Relaxed structures: Pnma YScO3(100) on Fd-3m Si(110)

1 cell of YScO3(100) on 2 of Si(110), with [001] along [001]; the film is strained by +0.3% and −2.6% in the plane and +0.9% along its normal. The learned potential PET-MAD placed the film on the substrate, for up to three pairs of terminations. DFT then relaxed up to 6 Å on each side of the interface, with the rest of the substrate held and the rest of the film rigid, and the same atoms of each slab alone.

The strained slab of Pnma YScO3(100) alone (42 O, 14 Sc and 14 Y atoms), relaxed in r2SCAN+rVV10:
70
Lattice="0 5.431 0 -7.6806 0 0 0 0 32" pbc="T T F"
O -3.697 1.877 6.551
O -0.154 1.878 6.55
O -1.926 4.729 6.943
Y -5.766 2.533 7.204
Sc -3.724 0.074 7.419
Sc -0.129 0.074 7.418
O -5.767 0.4 7.56
Y -1.926 2.694 7.603
O -7.186 3.747 8.511
O -4.347 3.747 8.512
O -3.37 0.92 9.187
O -0.487 0.922 9.186
Y -5.766 5.21 9.836
O -1.927 3.361 9.866
Sc -3.828 2.658 10.232
Sc -0.024 2.658 10.228
O -5.767 1.937 10.48
Y -1.927 0.007 10.645
O -7.185 4.311 11.362
O -4.353 4.311 11.363
O -3.34 1.607 12.012
O -0.497 1.607 12.015
Y -5.775 2.713 12.733
O -1.93 4.634 12.78
Sc -3.848 5.343 13.116
Sc -0.007 5.341 13.116
O -5.767 0.617 13.451
Y -1.92 2.541 13.493
O -7.198 3.642 14.212
O -4.354 3.646 14.216
O -3.358 0.928 14.902
O -0.514 0.928 14.899
Y -5.761 5.253 15.621
O -1.925 3.331 15.664
Sc -3.847 2.625 15.998
Sc -0.006 2.624 15.998
O -5.769 1.917 16.334
Y -1.935 5.428 16.379
O -7.177 4.319 17.104
O -4.337 4.324 17.098
O -3.34 1.607 17.781
O -0.497 1.607 17.785
Y -5.775 2.713 18.502
O -1.93 4.634 18.549
Sc -3.848 5.343 18.884
Sc -0.007 5.341 18.884
O -5.767 0.617 19.22
Y -1.92 2.541 19.262
O -7.198 3.642 19.981
O -4.354 3.646 19.985
O -3.342 0.942 20.629
O -0.512 0.941 20.629
Y -5.768 5.244 21.361
O -1.93 3.313 21.502
Sc -7.671 2.592 21.767
Sc -3.868 2.592 21.762
O -5.769 1.89 22.132
Y -1.929 0.044 22.155
O -7.207 4.328 22.812
O -4.33 4.328 22.813
O -3.345 1.502 23.478
O -0.514 1.502 23.477
Y -5.767 2.552 24.399
O -1.928 4.836 24.421
Sc -7.569 5.17 24.577
Sc -3.967 5.171 24.578
Y -1.929 2.712 24.783
O -5.768 0.513 25.051
O -7.545 3.364 25.447
O -3.993 3.366 25.451
